Relaxed crystal structures

KZnGaP2 (I-4m2), relaxed in r2SCAN:
{"group": "I-4m2", "cell": {"a": 3.949, "c": 14.112}, "sites": [["K", "2a", 0, 0, 0], ["Zn", "2c", 0, 0.5, 0.25], ["Ga", "2d", 0, 0.5, 0.75], ["P", "4e", 0, 0, 0.3531]]}

Sr3Zn2Ga2As2O5 (I4/mmm), relaxed in r2SCAN:
{"group": "I4/mmm", "cell": {"a": 3.951, "c": 27.665}, "sites": [["Sr", "2b", 0, 0, 0.5], ["Sr", "4e", 0, 0, 0.3662], ["Ga", "4e", 0, 0, 0.0672], ["O", "8g", 0, 0.5, 0.0769], ["O", "2a", 0, 0, 0], ["Zn", "4d", 0, 0.5, 0.25], ["As", "4e", 0, 0, 0.1934]]}

Sr2ZnGaAsO3 (P4/nmm), relaxed in r2SCAN:
{"group": "P4/nmm", "origin": 2, "cell": {"a": 3.931, "c": 16.259}, "sites": [["Zn", "2a", 0.75, 0.25, 0], ["As", "2c", 0.25, 0.25, 0.0968], ["Sr", "2c", 0.25, 0.25, 0.8019], ["Sr", "2c", 0.25, 0.25, 0.5836], ["Ga", "2c", 0.25, 0.25, 0.3188], ["O", "4f", 0.75, 0.25, 0.2973], ["O", "2c", 0.25, 0.25, 0.4338]]}

Ca2ZnGaAsO3 (P4/nmm), relaxed in r2SCAN:
{"group": "P4/nmm", "origin": 2, "cell": {"a": 3.852, "c": 15.476}, "sites": [["Zn", "2a", 0.75, 0.25, 0], ["As", "2c", 0.25, 0.25, 0.104], ["Ca", "2c", 0.25, 0.25, 0.7964], ["Ca", "2c", 0.25, 0.25, 0.5815], ["Ga", "2c", 0.25, 0.25, 0.3186], ["O", "4f", 0.75, 0.25, 0.2969], ["O", "2c", 0.25, 0.25, 0.4389]]}

Ba2ZnGaAsO3 (P21/c), relaxed in r2SCAN:
{"group": "P2_1/c", "cell": {"a": 17.084, "b": 5.912, "c": 5.817, "beta": 91}, "sites": [["Zn", "4e", -0.001, 0.2501, -0.0007], ["As", "4e", 0.0879, 0.0053, 0.2542], ["Ba", "4e", 0.1916, -0.0195, 0.7606], ["Ba", "4e", 0.415, 0.9633, 0.7449], ["Ga", "4e", 0.3236, 0.0565, 0.2266], ["O", "4e", 0.297, 0.2873, 0.9953], ["O", "4e", 0.2944, 0.8054, 0.0689], ["O", "4e", 0.4325, 0.0335, 0.2539]]}

Sr3ZnGaAsO4 (P4/nmm), relaxed in r2SCAN:
{"group": "P4/nmm", "origin": 2, "cell": {"a": 3.884, "c": 21.442}, "sites": [["Zn", "2a", 0.75, 0.25, 0], ["As", "2c", 0.25, 0.25, 0.074], ["Sr", "2c", 0.25, 0.25, 0.8484], ["Sr", "2c", 0.25, 0.25, 0.6797], ["Sr", "2c", 0.25, 0.25, 0.4429], ["Ga", "2c", 0.25, 0.25, 0.2435], ["O", "4f", 0.75, 0.25, 0.2274], ["O", "2c", 0.25, 0.25, 0.3309], ["O", "2c", 0.25, 0.25, 0.56]]}

Sr2CaZnGaAsO4 (P4/nmm), relaxed in r2SCAN:
{"group": "P4/nmm", "origin": 2, "cell": {"a": 3.848, "c": 20.939}, "sites": [["Zn", "2a", 0.75, 0.25, 0], ["As", "2c", 0.25, 0.25, 0.0769], ["Ca", "2c", 0.25, 0.25, 0.8494], ["Sr", "2c", 0.25, 0.25, 0.6841], ["Sr", "2c", 0.25, 0.25, 0.441], ["Ga", "2c", 0.25, 0.25, 0.2352], ["O", "4f", 0.75, 0.25, 0.2192], ["O", "2c", 0.25, 0.25, 0.3257], ["O", "2c", 0.25, 0.25, 0.5616]]}

Sr2CaZnGaAsO4 (P21/m), relaxed in r2SCAN:
{"group": "P2_1/m", "cell": {"a": 3.888, "b": 3.868, "c": 20.954, "beta": 89.88}, "sites": [["Zn", "2e", 0.7501, 0.25, 0.0001], ["As", "2e", 0.2494, 0.25, 0.0758], ["Sr", "2e", 0.2513, 0.25, 0.8449], ["Sr", "2e", 0.251, 0.25, 0.6727], ["Ca", "2e", 0.3025, 0.25, 0.4466], ["Ga", "2e", 0.2477, 0.25, 0.2496], ["O", "2e", 0.7476, 0.25, 0.2331], ["O", "2e", 0.7515, 0.25, 0.7676], ["O", "2e", 0.243, 0.25, 0.3393], ["O", "2e", 0.3199, 0.25, 0.5549]]}
